Relaxed structures: Pm-3m Ni3Si(111) on P63/mmc Ru(0001)

4 cells of Ni3Si(111) on 13 of Ru(0001), with [1-10] along [7-5-20]; the film is strained by −0.5% and −0.5% in the plane and +0.4% along its normal. The learned potential PET-MAD placed the film on the substrate, for up to three pairs of terminations. DFT then relaxed up to 6 Å on each side of the interface, with the rest of the substrate held and the rest of the film rigid, and the same atoms of each slab alone.

The interface (72 Ni, 78 Ru and 24 Si atoms), relaxed in r2SCAN+rVV10:
174
Lattice="-2.6992 9.3502 0 -6.7479 -7.0126 0 0 0 35.84" pbc="T T F"
Ru -6.747 -5.455 6.575
Ru -5.397 -3.118 6.575
Ru -6.747 -0.78 6.575
Ru -4.048 -0.78 6.575
Ru -1.349 -0.78 6.575
Ru -8.097 1.557 6.575
Ru -5.397 1.557 6.575
Ru -2.698 1.557 6.575
Ru -6.747 3.895 6.575
Ru -4.048 3.895 6.575
Ru -1.349 3.895 6.575
Ru -5.397 6.232 6.575
Ru -2.698 6.232 6.575
Ru -6.748 -3.896 8.627
Ru -4.049 -3.896 8.627
Ru -8.097 -1.558 8.627
Ru -5.398 -1.558 8.627
Ru -2.699 -1.558 8.627
Ru -6.748 0.78 8.627
Ru -4.049 0.78 8.627
Ru -1.349 0.78 8.627
Ru -8.097 3.117 8.627
Ru -5.398 3.117 8.627
Ru -2.699 3.117 8.627
Ru -4.049 5.455 8.627
Ru -2.699 7.792 8.627
Ru -6.749 -5.455 10.779
Ru -5.399 -3.118 10.779
Ru -6.749 -0.78 10.779
Ru -4.049 -0.78 10.779
Ru -1.35 -0.78 10.779
Ru -8.098 1.557 10.779
Ru -5.399 1.557 10.779
Ru -2.7 1.557 10.779
Ru -6.749 3.895 10.779
Ru -4.049 3.895 10.779
Ru -1.35 3.895 10.779
Ru -5.399 6.232 10.779
Ru -2.7 6.232 10.779
Ru -6.744 -3.892 12.935
Ru -4.05 -3.887 12.932
Ru -8.099 -1.555 12.918
Ru -5.405 -1.557 12.924
Ru -2.705 -1.551 12.934
Ru -6.744 0.788 12.92
Ru -4.048 0.789 12.931
Ru -1.349 0.787 12.933
Ru -8.087 3.124 12.923
Ru -5.396 3.13 12.933
Ru -2.702 3.127 12.931
Ru -4.052 5.471 12.924
Ru -2.701 7.805 12.918
Ru -6.735 -5.476 15.042
Ru -6.757 -0.788 15.025
Ru -4.069 -0.783 15.041
Ru -1.355 -0.781 15.038
Ru -8.082 1.554 15.024
Ru -5.394 1.56 15.039
Ru -2.699 1.556 15.047
Ru -4.039 3.915 15.043
Ru -1.347 3.886 15.037
Ru -2.705 6.241 15.021
Ru -5.396 -3.123 15.069
Ru -6.745 3.899 15.069
Ru -5.4 6.231 15.067
Ru -6.799 -3.953 17.102
Ru -8.131 -1.56 17.125
Ru -5.443 -1.579 17.098
Ru -2.713 -1.487 17.108
Ru -6.72 0.742 17.132
Ru -4.048 0.779 17.139
Ru -1.343 0.775 17.139
Ru -8.043 3.083 17.101
Ru -5.322 3.097 17.107
Ru -2.694 3.117 17.143
Ru -4.044 5.507 17.099
Ru -2.678 7.823 17.128
Ru -4.048 -3.888 17.195
Ni -6.972 -0.922 19.25
Ni -2.673 6.469 19.242
Ni -6.275 -3.219 19.327
Ni -2.308 -2.342 19.32
Si -0.674 -0.44 19.302
Ni -2.879 0.123 19.27
Si -5.405 0.758 19.31
Ni -7.88 1.383 19.253
Ni -1.381 2.087 19.274
Ni -3.822 2.397 19.276
Ni -6.232 3.123 19.334
Si -1.987 4.278 19.306
Ni -5.846 -5.584 19.387
Ni -4.569 -1.545 19.382
Ni -4.405 4.69 19.379
Si -4.039 -3.938 19.592
Si -6.767 -4.647 21.339
Ni -7.421 -2.349 21.293
Si -3.303 -1.197 21.337
Ni -5.734 -0.614 21.332
Si -8.089 -0.03 21.275
Ni -1.639 0.596 21.302
Ni -4.025 1.091 21.309
Ni -6.413 1.704 21.293
Ni -8.76 2.298 21.332
Ni -2.402 2.908 21.311
Si -4.747 3.426 21.339
Ni -3.021 5.242 21.325
Ni -3.685 7.569 21.287
Ni -5.04 -2.909 21.402
Ni -7.12 4.046 21.41
Ni -5.357 5.785 21.4
Ni -2.006 -0.794 23.313
Ni -4.374 -0.233 23.329
Ni -6.743 0.366 23.322
Ni -0.318 0.957 23.326
Si -2.689 1.533 23.333
Ni -5.048 2.104 23.315
Ni -1.016 3.288 23.317
Ni -3.377 3.875 23.327
Ni -1.673 5.624 23.32
Ni -2.354 7.954 23.322
Ni -5.399 -4.291 23.36
Ni -3.678 -2.558 23.357
Si -6.073 -1.963 23.367
Si -7.418 2.683 23.369
Ni -5.736 4.435 23.36
Si -4.023 6.21 23.366
Ni -5.725 -5.67 25.339
Si -4.036 -3.918 25.333
Ni -6.402 -3.337 25.341
Ni -2.351 -2.164 25.339
Ni -4.711 -1.584 25.341
Ni -7.074 -0.995 25.339
Si -0.662 -0.412 25.333
Ni -3.028 0.17 25.341
Si -5.385 0.757 25.333
Ni -7.751 1.339 25.341
Ni -1.337 1.922 25.341
Ni -3.7 2.511 25.339
Ni -6.06 3.091 25.341
Si -2.011 4.263 25.333
Ni -4.378 4.845 25.341
Ni -2.687 6.597 25.341
Ni -5.054 -2.945 27.323
Ni -7.417 -2.357 27.318
Ni -5.723 -0.606 27.32
Ni -1.68 0.561 27.323
Ni -4.043 1.15 27.318
Ni -6.403 1.73 27.323
Ni -8.766 2.318 27.318
Ni -2.349 2.9 27.32
Ni -7.073 4.069 27.32
Ni -3.03 5.236 27.323
Ni -5.392 5.825 27.318
Ni -3.699 7.575 27.32
Si -6.732 -4.697 27.357
Si -3.358 -1.19 27.357
Si -8.081 -0.022 27.357
Si -4.707 3.485 27.357
Ni -5.394 -4.311 29.311
Ni -3.693 -2.538 29.308
Si -6.061 -1.967 29.302
Ni -2.02 -0.804 29.311
Ni -4.358 -0.226 29.304
Ni -6.743 0.364 29.311
Ni -0.319 0.968 29.308
Si -2.687 1.539 29.302
Ni -5.042 2.137 29.308
Si -7.411 2.708 29.302
Ni -0.984 3.28 29.304
Ni -3.369 3.871 29.311
Ni -5.708 4.449 29.304
Ni -1.668 5.643 29.308
Si -4.037 6.214 29.302
Ni -2.334 7.955 29.304

The strained slab of Pm-3m Ni3Si(111) alone (72 Ni and 24 Si atoms), relaxed in r2SCAN+rVV10:
96
Lattice="-2.6992 9.3502 0 -6.7479 -7.0126 0 0 0 23.04" pbc="T T F"
Ni -5.734 -5.683 6.532
Si -4.039 -3.936 6.52
Ni -6.405 -3.368 6.541
Ni -2.36 -2.177 6.532
Ni -4.704 -1.597 6.532
Ni -7.083 -1.008 6.532
Si -0.665 -0.429 6.52
Ni -3.031 0.139 6.541
Si -5.388 0.739 6.52
Ni -7.755 1.308 6.541
Ni -1.33 1.909 6.532
Ni -3.709 2.498 6.532
Ni -6.053 3.078 6.532
Si -2.014 4.246 6.52
Ni -4.381 4.814 6.541
Ni -2.679 6.584 6.532
Si -6.737 -4.71 8.496
Ni -5.052 -2.951 8.523
Ni -7.407 -2.369 8.523
Si -3.363 -1.203 8.496
Ni -5.725 -0.621 8.518
Si -8.086 -0.035 8.496
Ni -1.678 0.555 8.523
Ni -4.033 1.137 8.523
Ni -6.402 1.724 8.523
Ni -8.757 2.306 8.523
Ni -2.352 2.886 8.518
Si -4.712 3.472 8.496
Ni -7.075 4.054 8.518
Ni -3.028 5.23 8.523
Ni -5.383 5.812 8.523
Ni -3.701 7.561 8.518
Ni -5.391 -4.32 10.511
Ni -3.7 -2.566 10.513
Si -6.062 -1.982 10.526
Ni -2.017 -0.814 10.511
Ni -4.374 -0.233 10.511
Ni -6.741 0.355 10.511
Ni -0.326 0.941 10.513
Si -2.688 1.525 10.526
Ni -5.049 2.11 10.513
Si -7.412 2.693 10.526
Ni -1 3.274 10.511
Ni -3.367 3.861 10.511
Ni -5.724 4.442 10.511
Ni -1.675 5.616 10.513
Si -4.038 6.2 10.526
Ni -2.35 7.949 10.511
Ni -5.725 -5.679 12.515
Si -4.036 -3.927 12.509
Ni -6.402 -3.346 12.517
Ni -2.351 -2.173 12.515
Ni -4.711 -1.594 12.517
Ni -7.074 -1.004 12.515
Si -0.662 -0.421 12.509
Ni -3.028 0.161 12.517
Si -5.386 0.748 12.509
Ni -7.752 1.329 12.517
Ni -1.337 1.913 12.517
Ni -3.7 2.502 12.515
Ni -6.061 3.082 12.517
Si -2.012 4.254 12.509
Ni -4.378 4.836 12.517
Ni -2.687 6.588 12.517
Si -6.732 -4.706 14.533
Ni -5.054 -2.955 14.499
Ni -7.417 -2.366 14.494
Si -3.358 -1.2 14.533
Ni -5.723 -0.615 14.497
Si -8.082 -0.031 14.533
Ni -1.68 0.552 14.499
Ni -4.043 1.141 14.494
Ni -6.404 1.72 14.499
Ni -8.766 2.309 14.494
Ni -2.349 2.891 14.497
Si -4.708 3.475 14.533
Ni -7.073 4.06 14.497
Ni -3.03 5.227 14.499
Ni -5.392 5.816 14.494
Ni -3.699 7.566 14.497
Ni -5.394 -4.32 16.487
Ni -3.693 -2.547 16.484
Si -6.061 -1.977 16.478
Ni -2.02 -0.814 16.487
Ni -4.359 -0.236 16.48
Ni -6.743 0.355 16.487
Ni -0.319 0.959 16.484
Si -2.687 1.53 16.478
Ni -5.043 2.128 16.484
Si -7.411 2.698 16.478
Ni -0.985 3.271 16.48
Ni -3.369 3.861 16.487
Ni -5.708 4.439 16.48
Ni -1.669 5.634 16.484
Si -4.037 6.205 16.478
Ni -2.334 7.946 16.48
